Relaxed structures from a DFT study of interstitial La at the 90° Shockley partial in Si (Fd-3m)

They can include metastable forms and reference structures, such as a clean host or a free molecule. Learned potentials proposed many of the starting structures, and made any amorphous part.

The defect in the dipole's cell (LaSi576, net moment 1 μB), relaxed in r2SCAN:
577
Lattice="18.8602 -18.9094 0.0129 21.0645 18.9094 -0.0214 0 0 15.3992" pbc="T T T"
Si 19.649 -16.15 0.022
Si 21.836 -15.348 0.022
Si 15.073 -12.999 0.014
Si 21.741 -12.991 0.015
Si 17.294 -12.207 0.018
Si 23.926 -12.161 0.014
Si 10.554 -9.853 0.017
Si 17.256 -9.843 0.013
Si 23.896 -9.82 0.01
Si 19.479 -9.062 0.013
Si 19.501 -6.704 0.013
Si 26.119 -6.695 0.004
Si 8.261 -5.881 0.009
Si 15.065 -5.897 0.006
Si 21.725 -5.92 0.01
Si 28.336 -5.926 0.026
Si 21.814 -3.566 0.011
Si 15.16 -3.533 0.005
Si 3.684 -2.757 0.023
Si 17.429 -2.76 0.005
Si 24.046 -2.796 0.006
Si 17.729 -0.412 0.012
Si 1.1 0.398 0.04
Si 20.261 2.743 0.005
Si 34.013 2.709 0.031
Si 7.345 2.792 0.003
Si 13.747 2.894 0.017
Si 22.509 3.544 0.003
Si 29.363 3.487 0.022
Si 36.23 3.544 0.005
Si 15.956 3.606 0.007
Si 16.018 5.942 0.01
Si 22.623 5.901 0.001
Si 29.38 5.873 -0.005
Si 18.229 6.709 0.003
Si 24.866 6.678 0.001
Si 31.635 6.656 0
Si 24.898 9.046 0.001
Si 11.642 9.069 -0.008
Si 18.251 9.055 0.007
Si 13.845 9.839 0.025
Si 20.459 9.847 0
Si 27.131 9.834 0.009
Si 20.425 12.202 0.002
Si 27.106 12.209 0
Si 16.019 12.938 -0.006
Si 22.634 12.994 -0.003
Si 22.542 15.353 -0.002
Si 18.107 16.138 -0.005
Si 28.385 -3.575 0.058
Si 3.361 -0.397 0.087
Si 7.634 0.429 0.073
Si 13.818 12.176 0.058
Si 30.588 -2.77 0.177
Si 13.345 0.613 0.262
Si 31.4 -0.692 1.136
Si 11.135 0.619 1.256
Si 11.718 -3.425 1.806
Si 10.582 2.871 1.761
Si 16.33 -16.149 1.945
Si 18.531 -15.348 1.947
Si 18.425 -12.992 1.94
Si 25.028 -12.958 1.924
Si 13.904 -12.256 1.939
Si 20.631 -12.202 1.938
Si 13.892 -9.864 1.93
Si 20.591 -9.848 1.935
Si 27.187 -9.816 1.909
Si 16.129 -9.066 1.94
Si 22.799 -9.05 1.936
Si 29.405 -9.088 1.929
Si 9.434 -9.036 1.942
Si 29.402 -6.766 1.938
Si 16.156 -6.692 1.942
Si 22.817 -6.702 1.935
Si 9.436 -6.635 1.929
Si 18.399 -5.915 1.939
Si 25.032 -5.924 1.93
Si 11.685 -5.824 1.869
Si 18.498 -3.553 1.941
Si 25.105 -3.576 1.937
Si 20.742 -2.762 1.933
Si 14.05 -2.703 1.908
Si 33.57 -0.639 1.874
Si 27.592 -0.465 1.923
Si 21.005 -0.412 1.92
Si 23.261 0.392 1.887
Si 37.713 0.4 1.915
Si 23.618 2.732 1.912
Si 4.083 2.761 1.936
Si 16.968 2.754 1.935
Si 32.75 3.382 1.947
Si 19.194 3.545 1.93
Si 25.917 3.48 1.917
Si 6.233 3.61 1.907
Si 12.716 3.732 1.921
Si 32.729 5.801 1.93
Si 19.301 5.899 1.928
Si 25.998 5.861 1.908
Si 12.737 6.04 1.93
Si 28.254 6.629 1.949
Si 14.951 6.744 1.934
Si 21.524 6.697 1.924
Si 8.345 6.771 1.863
Si 28.273 9.032 1.928
Si 14.952 9.074 1.945
Si 21.559 9.056 1.926
Si 17.155 9.846 1.931
Si 23.783 9.846 1.922
Si 17.119 12.188 1.933
Si 23.759 12.211 1.924
Si 19.311 12.988 1.926
Si 25.981 13.011 1.925
Si 19.214 15.339 1.922
Si 21.4 16.143 1.92
Si 21.087 18.502 1.927
Si 31.593 -5.985 2.024
Si 4.837 -3.533 1.951
Si 33.799 -2.958 1.977
Si 27.321 -2.813 1.975
Si 7.061 -2.705 1.957
Si 14.524 -0.376 2.006
Si 4.489 0.415 2.006
Si 16.737 0.4 1.957
Si 30.415 2.62 2.035
Si 31.578 -3.644 2.108
Si 6.8 -0.338 2.11
Si 29.841 0.28 2.54
Si 11.235 -0.341 3.462
Si 9.474 3.686 3.696
Si 26.085 -9.073 3.842
Si 12.775 -9.033 3.846
Si 12.788 -6.634 3.824
Si 10.659 -2.648 3.753
Si 24.266 -0.418 3.823
Si 36.652 -0.414 3.838
Si 26.484 0.371 3.795
Si 34.382 0.361 3.829
Si 20.269 2.744 3.849
Si 13.688 2.783 3.827
Si 22.519 3.541 3.837
Si 36.231 3.538 3.844
Si 22.632 5.902 3.841
Si 9.453 6.01 3.765
Si 24.878 6.681 3.831
Si 24.914 9.057 3.838
Si 27.152 9.861 3.845
Si 27.149 12.253 3.842
Si 22.622 12.985 3.847
Si 22.522 15.342 3.845
Si 19.652 -16.148 3.873
Si 21.838 -15.344 3.872
Si 15.073 -13.008 3.862
Si 21.736 -12.995 3.864
Si 17.294 -12.214 3.864
Si 23.928 -12.197 3.859
Si 10.549 -9.87 3.862
Si 17.259 -9.851 3.86
Si 23.886 -9.855 3.857
Si 19.482 -9.065 3.859
Si 19.507 -6.707 3.857
Si 26.082 -6.747 3.855
Si 28.298 -6.044 3.859
Si 15.046 -5.874 3.864
Si 21.729 -5.913 3.857
Si 8.323 -5.803 3.863
Si 28.312 -3.737 3.883
Si 34.85 -3.652 3.925
Si 21.822 -3.56 3.853
Si 15.116 -3.498 3.87
Si 8.313 -3.388 3.854
Si 3.657 -2.764 3.865
Si 24.044 -2.769 3.854
Si 17.403 -2.747 3.866
Si 3.339 -0.404 3.871
Si 17.699 -0.398 3.92
Si 1.105 0.402 3.853
Si 13.43 0.425 3.899
Si 19.958 0.396 3.87
Si 26.984 2.692 3.878
Si 34.011 2.713 3.853
Si 7.302 2.894 3.857
Si 15.905 3.554 3.855
Si 29.364 5.819 3.898
Si 15.995 5.907 3.857
Si 31.612 6.638 3.856
Si 18.211 6.687 3.851
Si 11.646 6.775 3.852
Si 18.24 9.037 3.853
Si 11.639 9.095 3.86
Si 13.856 9.822 3.879
Si 20.448 9.837 3.851
Si 13.841 12.146 3.912
Si 20.415 12.193 3.851
Si 16.034 12.927 3.886
Si 18.128 16.137 3.861
Si 29.315 3.416 3.964
Si 30.443 -2.865 4.053
Si 7.713 0.605 4.124
Si 29.826 -0.652 4.699
Si 9.914 0.61 5.125
Si 27.602 -0.627 5.575
Si 10.451 2.853 5.629
Si 11.707 -3.436 5.738
Si 8.359 6.747 5.716
Si 16.314 -16.155 5.798
Si 18.52 -15.356 5.798
Si 18.417 -12.999 5.793
Si 25.026 -12.945 5.797
Si 13.943 -12.208 5.785
Si 20.624 -12.211 5.79
Si 20.581 -9.857 5.787
Si 13.912 -9.833 5.771
Si 27.192 -9.83 5.762
Si 16.145 -9.052 5.782
Si 22.788 -9.067 5.781
Si 29.398 -9.068 5.796
Si 9.429 -9.046 5.786
Si 16.17 -6.686 5.778
Si 22.798 -6.723 5.783
Si 29.392 -6.747 5.805
Si 9.434 -6.645 5.784
Si 25.007 -5.955 5.779
Si 31.599 -6.009 5.849
Si 18.411 -5.912 5.781
Si 11.678 -5.833 5.762
Si 18.511 -3.555 5.778
Si 25.051 -3.624 5.785
Si 4.822 -3.548 5.778
Si 27.256 -2.917 5.782
Si 20.754 -2.758 5.777
Si 33.706 -2.812 5.803
Si 7.031 -2.707 5.77
Si 14.011 -2.697 5.818
Si 21.026 -0.409 5.778
Si 33.43 -0.449 5.776
Si 4.327 0.408 5.821
Si 16.575 0.408 5.845
Si 23.249 0.406 5.753
Si 37.746 0.4 5.752
Si 16.955 2.749 5.783
Si 23.588 2.75 5.77
Si 4.087 2.771 5.783
Si 19.19 3.538 5.773
Si 25.856 3.535 5.768
Si 32.864 3.512 5.797
Si 6.243 3.63 5.801
Si 12.664 3.585 5.755
Si 12.707 5.93 5.763
Si 19.298 5.896 5.775
Si 25.972 5.898 5.767
Si 32.786 5.884 5.778
Si 14.919 6.695 5.784
Si 21.525 6.687 5.767
Si 28.227 6.668 5.788
Si 14.939 9.034 5.799
Si 21.558 9.047 5.771
Si 28.259 9.053 5.774
Si 17.151 9.804 5.787
Si 23.783 9.833 5.765
Si 17.131 12.141 5.795
Si 23.754 12.198 5.766
Si 19.313 12.98 5.781
Si 25.972 12.998 5.763
Si 19.23 15.337 5.785
Si 21.416 16.142 5.779
Si 21.138 18.508 5.77
Si 31.574 -3.688 5.909
Si 6.534 -0.373 5.881
Si 14.258 -0.335 5.947
Si 30.638 2.683 5.876
Si 31.249 0.383 6.203
Si 9.817 -0.371 7.31
Si 26.638 0.352 7.514
Si 10.41 -2.679 7.596
Si 24.359 -0.411 7.628
Si 27 2.7 7.649
Si 9.469 3.676 7.588
Si 9.444 5.998 7.642
Si 19.658 -16.15 7.721
Si 21.842 -15.347 7.72
Si 15.073 -13 7.716
Si 21.743 -12.991 7.715
Si 17.294 -12.206 7.718
Si 23.927 -12.162 7.713
Si 10.548 -9.863 7.713
Si 17.257 -9.842 7.713
Si 23.896 -9.821 7.709
Si 12.782 -9.053 7.696
Si 19.481 -9.058 7.712
Si 26.103 -9.04 7.687
Si 12.809 -6.668 7.674
Si 19.503 -6.699 7.711
Si 26.117 -6.701 7.701
Si 8.26 -5.879 7.706
Si 15.062 -5.899 7.705
Si 21.728 -5.909 7.708
Si 28.332 -5.936 7.724
Si 21.82 -3.552 7.708
Si 28.373 -3.59 7.732
Si 34.81 -3.636 7.706
Si 8.188 -3.506 7.698
Si 15.159 -3.534 7.704
Si 3.689 -2.759 7.723
Si 17.427 -2.759 7.704
Si 24.046 -2.758 7.7
Si 17.724 -0.41 7.71
Si 36.73 -0.416 7.686
Si 1.121 0.4 7.743
Si 19.957 0.397 7.689
Si 34.511 0.359 7.67
Si 20.256 2.744 7.702
Si 34.021 2.701 7.726
Si 7.345 2.79 7.702
Si 13.747 2.895 7.717
Si 29.314 3.442 7.715
Si 22.502 3.545 7.696
Si 36.233 3.545 7.711
Si 15.957 3.605 7.707
Si 29.357 5.838 7.698
Si 16.018 5.942 7.711
Si 22.618 5.903 7.697
Si 31.607 6.645 7.697
Si 11.649 6.739 7.684
Si 18.232 6.704 7.706
Si 24.858 6.684 7.694
Si 18.254 9.048 7.713
Si 11.644 9.061 7.692
Si 24.894 9.05 7.696
Si 13.852 9.819 7.726
Si 20.461 9.843 7.7
Si 27.124 9.845 7.695
Si 20.429 12.197 7.703
Si 27.103 12.216 7.692
Si 16.022 12.937 7.702
Si 22.638 12.989 7.698
Si 22.548 15.348 7.701
Si 18.109 16.129 7.702
Si 3.375 -0.398 7.787
Si 7.634 0.428 7.772
Si 13.829 12.149 7.759
Si 30.589 -2.851 7.859
Si 13.346 0.613 7.963
Si 31.138 -0.605 8.364
Si 11.135 0.619 8.957
Si 33.329 -0.59 9.447
Si 11.718 -3.422 9.505
Si 27.504 -0.439 9.501
Si 10.582 2.87 9.462
Si 16.346 -16.15 9.64
Si 18.54 -15.346 9.643
Si 18.428 -12.991 9.639
Si 25.027 -12.96 9.624
Si 13.898 -12.258 9.638
Si 20.633 -12.2 9.637
Si 13.891 -9.865 9.628
Si 20.593 -9.846 9.633
Si 27.184 -9.821 9.608
Si 16.128 -9.066 9.639
Si 29.402 -9.099 9.628
Si 9.431 -9.031 9.635
Si 22.8 -9.047 9.634
Si 29.395 -6.78 9.632
Si 16.157 -6.691 9.641
Si 22.817 -6.698 9.631
Si 9.436 -6.63 9.627
Si 18.401 -5.912 9.637
Si 25.031 -5.917 9.624
Si 11.685 -5.82 9.567
Si 25.107 -3.567 9.621
Si 18.5 -3.55 9.641
Si 33.745 -2.889 9.646
Si 20.745 -2.757 9.632
Si 27.319 -2.794 9.644
Si 14.051 -2.701 9.608
Si 21.008 -0.405 9.614
Si 23.263 0.396 9.562
Si 37.743 0.401 9.617
Si 23.605 2.741 9.611
Si 4.083 2.76 9.637
Si 16.969 2.754 9.637
Si 32.729 3.375 9.635
Si 19.196 3.542 9.633
Si 25.893 3.505 9.594
Si 6.233 3.608 9.607
Si 12.716 3.731 9.623
Si 32.723 5.795 9.615
Si 19.302 5.896 9.631
Si 25.983 5.881 9.609
Si 12.738 6.039 9.633
Si 14.953 6.742 9.638
Si 21.525 6.694 9.626
Si 28.233 6.676 9.615
Si 8.344 6.766 9.563
Si 21.56 9.054 9.628
Si 28.261 9.06 9.615
Si 17.155 9.846 9.635
Si 23.784 9.844 9.624
Si 17.119 12.189 9.639
Si 23.761 12.209 9.626
Si 19.314 12.983 9.627
Si 25.982 13.01 9.625
Si 19.218 15.331 9.624
Si 21.404 16.139 9.62
Si 21.106 18.5 9.626
Si 31.591 -6.024 9.718
Si 4.84 -3.534 9.652
Si 7.062 -2.705 9.658
Si 14.526 -0.374 9.708
Si 4.494 0.414 9.708
Si 16.741 0.4 9.66
Si 30.369 2.648 9.69
Si 14.954 9.071 9.653
Si 31.577 -3.705 9.775
Si 6.804 -0.338 9.811
Si 29.669 0.358 9.859
Si 11.235 -0.341 11.163
Si 26.457 0.396 11.414
Si 9.473 3.686 11.397
Si 26.086 -9.07 11.539
Si 12.779 -9.024 11.543
Si 26.081 -6.742 11.548
Si 12.79 -6.627 11.522
Si 28.298 -6.037 11.549
Si 24.052 -2.764 11.545
Si 10.659 -2.647 11.454
Si 24.251 -0.408 11.512
Si 36.625 -0.424 11.49
Si 34.318 0.316 11.455
Si 34 2.684 11.525
Si 13.689 2.783 11.528
Si 22.52 3.54 11.543
Si 36.226 3.523 11.526
Si 22.631 5.903 11.547
Si 9.453 6.011 11.466
Si 24.876 6.685 11.538
Si 31.617 6.654 11.541
Si 24.914 9.06 11.545
Si 27.15 9.867 11.546
Si 27.149 12.257 11.545
Si 22.624 12.984 11.549
Si 22.524 15.34 11.546
Si 18.121 16.139 11.549
Si 19.654 -16.149 11.572
Si 21.838 -15.344 11.572
Si 15.072 -13.017 11.553
Si 21.736 -12.994 11.563
Si 17.292 -12.216 11.56
Si 23.928 -12.195 11.558
Si 10.552 -9.857 11.555
Si 17.26 -9.852 11.558
Si 23.886 -9.853 11.556
Si 19.483 -9.065 11.558
Si 19.508 -6.706 11.556
Si 15.049 -5.87 11.563
Si 21.731 -5.911 11.555
Si 8.324 -5.802 11.563
Si 28.319 -3.727 11.55
Si 21.827 -3.557 11.552
Si 34.82 -3.603 11.594
Si 15.118 -3.495 11.57
Si 8.314 -3.388 11.555
Si 3.66 -2.766 11.566
Si 17.407 -2.746 11.567
Si 3.343 -0.406 11.574
Si 17.707 -0.398 11.624
Si 1.111 0.402 11.554
Si 13.431 0.425 11.6
Si 19.971 0.394 11.574
Si 20.271 2.743 11.556
Si 26.972 2.721 11.551
Si 7.301 2.894 11.559
Si 29.275 3.539 11.565
Si 15.906 3.554 11.558
Si 15.996 5.906 11.561
Si 29.343 5.904 11.558
Si 18.213 6.685 11.554
Si 11.646 6.777 11.554
Si 18.241 9.035 11.554
Si 11.639 9.097 11.562
Si 13.854 9.829 11.586
Si 20.449 9.836 11.553
Si 13.835 12.156 11.622
Si 20.417 12.191 11.553
Si 16.019 12.962 11.573
Si 30.465 -2.873 11.693
Si 7.712 0.605 11.826
Si 29.85 -0.618 11.985
Si 31.554 0.782 12.595
Si 9.913 0.61 12.827
Si 27.533 -0.676 13.163
Si 10.451 2.854 13.329
Si 30.699 2.855 13.346
Si 11.708 -3.434 13.439
Si 37.72 0.395 13.418
Si 8.359 6.752 13.415
Si 16.307 -16.159 13.485
Si 18.513 -15.36 13.496
Si 18.414 -13.002 13.49
Si 25.026 -12.943 13.497
Si 13.966 -12.185 13.477
Si 20.622 -12.213 13.489
Si 20.58 -9.859 13.487
Si 13.923 -9.816 13.466
Si 27.193 -9.823 13.46
Si 22.787 -9.069 13.48
Si 29.398 -9.057 13.495
Si 9.434 -9.043 13.485
Si 16.154 -9.043 13.481
Si 16.175 -6.68 13.478
Si 22.796 -6.726 13.482
Si 29.39 -6.732 13.501
Si 9.435 -6.643 13.485
Si 25.006 -5.962 13.476
Si 18.415 -5.909 13.481
Si 11.68 -5.831 13.462
Si 4.822 -3.55 13.482
Si 18.515 -3.554 13.479
Si 25.053 -3.633 13.477
Si 27.271 -2.953 13.477
Si 20.76 -2.76 13.478
Si 33.692 -2.788 13.496
Si 7.031 -2.708 13.471
Si 14.012 -2.696 13.519
Si 21.039 -0.412 13.488
Si 33.391 -0.429 13.478
Si 4.326 0.408 13.525
Si 16.579 0.407 13.547
Si 23.268 0.405 13.461
Si 16.957 2.747 13.485
Si 23.595 2.748 13.479
Si 4.085 2.773 13.485
Si 19.192 3.537 13.477
Si 25.867 3.527 13.462
Si 6.241 3.631 13.502
Si 12.663 3.586 13.455
Si 32.94 3.572 13.47
Si 12.706 5.932 13.463
Si 19.3 5.896 13.477
Si 25.976 5.894 13.474
Si 32.812 5.929 13.469
Si 14.918 6.7 13.485
Si 21.527 6.688 13.472
Si 28.224 6.681 13.482
Si 14.936 9.04 13.503
Si 21.559 9.047 13.475
Si 28.261 9.063 13.481
Si 17.146 9.815 13.479
Si 23.784 9.834 13.471
Si 17.123 12.156 13.478
Si 23.754 12.199 13.47
Si 19.309 12.984 13.478
Si 25.974 12.996 13.469
Si 19.223 15.34 13.476
Si 21.41 16.145 13.473
Si 21.12 18.51 13.459
Si 31.585 -5.963 13.551
Si 31.553 -3.626 13.611
Si 6.533 -0.373 13.584
Si 14.26 -0.335 13.647
La 29.577 0.539 14.904
Si 9.817 -0.371 15.01
Si 10.409 -2.68 15.296
Si 26.599 0.293 15.273
Si 27.011 2.678 15.35
Si 9.469 3.679 15.288
Si 9.444 6.002 15.342
Si 12.79 -9.049 15.396
Si 26.105 -9.036 15.387
Si 12.812 -6.666 15.374
Si 34.814 -3.638 15.39
Si 8.188 -3.508 15.399
Si 24.328 -0.454 15.36
Si 36.711 -0.407 15.358
Si 19.962 0.396 15.393
Si 34.483 0.372 15.372
Si 11.648 6.745 15.383
